Relaxed surfaces of HgTe (F-43m)

Miller indices refer to the conventional cell with roughly a = 6.5 Å. A slab's termination, or an adsorbate's site, needn't be the most stable one. Unless it was free, the lattice is the bulk crystal's, which may come from another functional.

A (100) slab (5 Hg and 5 Te atoms), relaxed in r2SCAN+rVV10 with the first 4 atoms held:
10
Lattice="4.6145 0 0 0 4.6145 0 0 0 28.9432" pbc="T T F"
Hg 0 0 12.024
Te 0 2.307 13.656
Hg 2.307 2.307 15.287
Te 2.307 0 16.919
Te 0 2.307 7.19
Hg 2.307 2.307 8.686
Te 2.307 0 10.445
Hg 0 0 18.527
Te 0 2.307 20.205
Hg 2.307 2.307 21.905

A (210) slab (22 Hg and 22 Te atoms), relaxed in r2SCAN+rVV10 with the first 22 atoms held:
44
Lattice="7.9925 0 0 -2.6642 11.9146 0 0 0 30.3115" pbc="T T F"
Te 0 1.787 11.508
Te 2.664 7.744 11.508
Hg 5.328 1.191 12.237
Hg 0 7.149 12.237
Te 3.996 3.574 12.967
Te -1.332 9.532 12.967
Hg 1.332 2.979 13.697
Hg 3.996 8.936 13.697
Te 0 5.362 14.426
Te 2.664 11.319 14.426
Hg 5.328 4.766 15.156
Hg 0 10.723 15.156
Te 1.332 1.191 15.885
Te 3.996 7.149 15.885
Hg 6.66 0.596 16.615
Hg 1.332 6.553 16.615
Te 5.328 2.979 17.345
Te 0 8.936 17.345
Hg 2.664 2.383 18.074
Hg 5.328 8.34 18.074
Te 1.332 4.766 18.804
Te 3.996 10.723 18.804
Te 6.962 1.737 7.004
Hg 4.756 2.833 7.944
Te 2.719 4.521 8.401
Te 5.313 10.347 8.434
Hg 0.518 2.901 8.92
Hg 6.137 7.937 9.15
Te 3.936 0.257 9.925
Hg 2.97 10.024 9.913
Te -1.145 5.574 10.128
Hg 4.043 5.298 10.763
Hg -1.261 11.332 10.786
Hg 6.674 4.097 19.562
Hg 1.305 10.074 19.575
Te 4.989 6.398 20.143
Te 2.776 0.632 20.315
Hg -0.004 0.61 20.468
Hg -0.892 7.515 21.254
Hg 2.154 5.77 21.394
Te 1.45 8.496 21.938
Te 6.852 2.609 21.955
Hg 4.13 2.606 22.087
Te 2.289 4.013 23.426
